Relaxed surfaces of TiRuTe (F-43m)

Miller indices refer to the conventional cell with roughly a = 6.1 Å. A slab's termination, or an adsorbate's site, needn't be the most stable one. Unless it was free, the lattice is the bulk crystal's, which may come from another functional.

A (110) slab (7 Ru, 7 Te and 7 Ti atoms), relaxed in r2SCAN:
21
Lattice="4.3152 0 0 0 6.1026 0 0 0 27.6456" pbc="T T F"
Te 0 3.239 7.097
Ti 0 0.111 7.554
Ru 2.158 1.555 7.574
Ti 2.158 2.968 9.451
Ru 0 4.59 9.496
Te 2.158 6.035 9.563
Ru 2.158 1.48 11.681
Te 0 3.013 11.65
Ti 0 6.062 11.675
Ti 2.158 3.011 13.823
Ru 0 4.533 13.823
Te 2.158 6.054 13.823
Ru 2.158 1.48 15.965
Te 0 3.013 15.995
Ti 0 6.062 15.971
Ru 0 4.59 18.15
Te 2.158 6.035 18.083
Ti 2.158 2.968 18.195
Ti 0 0.111 20.091
Ru 2.158 1.555 20.071
Te 0 3.239 20.548

A (100) slab (10 Ru, 10 Te and 10 Ti atoms), relaxed in r2SCAN:
30
Lattice="6.1026 0 0 0 6.1026 0 0 0 29.9565" pbc="T T F"
Ru 1.526 4.577 7.783
Te 3.254 0.203 8.72
Te 5.9 2.849 8.72
Ti 2.885 3.217 9.015
Ti 0.166 5.937 9.015
Ru 1.526 1.526 10.432
Ru 4.577 4.577 10.432
Ti 3.054 0.002 11.879
Ti 6.1 3.049 11.879
Te 6.1 0.003 11.96
Te 3.054 3.048 11.96
Ru 4.577 1.526 13.456
Ru 1.526 4.577 13.451
Ti 0 0 14.978
Te 3.05 0 14.978
Te 0.001 3.051 14.978
Ti 3.051 3.051 14.978
Ru 1.526 1.526 16.506
Ru 4.577 4.577 16.501
Te 3.054 3.054 17.997
Te 6.1 6.099 17.997
Ti 6.1 3.053 18.077
Ti 3.054 6.101 18.077
Ru 4.577 1.526 19.524
Ru 1.526 4.577 19.524
Ti 0.166 0.166 20.942
Ti 2.885 2.885 20.942
Te 5.9 3.254 21.236
Te 3.254 5.9 21.236
Ru 1.526 1.526 22.174

A (111) slab (4 Ru, 4 Te and 4 Ti atoms), relaxed in r2SCAN with the first 6 atoms held:
12
Lattice="4.3152 0 0 -2.1576 3.7371 0 0 0 27.0317" pbc="T T F"
Te 2.158 1.246 10.873
Ru 0 0 11.754
Ti 0 2.491 12.635
Te 0 0 14.397
Ru 0 2.491 15.278
Ti 2.158 1.246 16.158
Te 0 2.491 7.446
Ru 2.158 1.246 8.28
Ti 0 0 9.086
Te 0 2.491 17.937
Ru 2.158 1.246 18.751
Ti 0 0 19.528

A (331) slab (10 Ru, 10 Te and 10 Ti atoms), relaxed in r2SCAN with the first 12 atoms held:
30
Lattice="4.3152 0 0 2.1576 9.4047 0 0 0 28.0003" pbc="T T F"
Te 4.315 3.96 11.55
Ru 2.158 2.475 11.9
Ti 4.315 0.99 12.25
Te 2.158 7.425 12.95
Ru 4.315 5.94 13.3
Ti 2.158 4.455 13.65
Te 2.158 1.485 14.35
Ru 0 0 14.7
Ti 4.315 7.92 15.05
Te 4.315 4.95 15.75
Ru 2.158 3.465 16.1
Ti 4.315 1.98 16.45
Te 4.315 2.877 7.309
Ru 2.158 1.486 7.887
Ti 4.315 0.036 8.229
Te 2.158 6.52 8.583
Ru 4.315 4.917 9.132
Ti 2.158 3.465 9.412
Te 2.158 0.466 10.23
Ru 2.158 8.435 10.5
Ti 4.315 6.86 10.776
Te 2.158 8.399 17.153
Ru 4.315 6.967 17.506
Ti 2.157 5.428 17.879
Te 2.158 2.425 18.517
Ru 4.315 1.016 18.857
Ti 4.315 8.923 19.189
Ru 2.158 4.467 20.054
Te 4.315 6.193 20.165
Ti 4.315 3.128 20.342
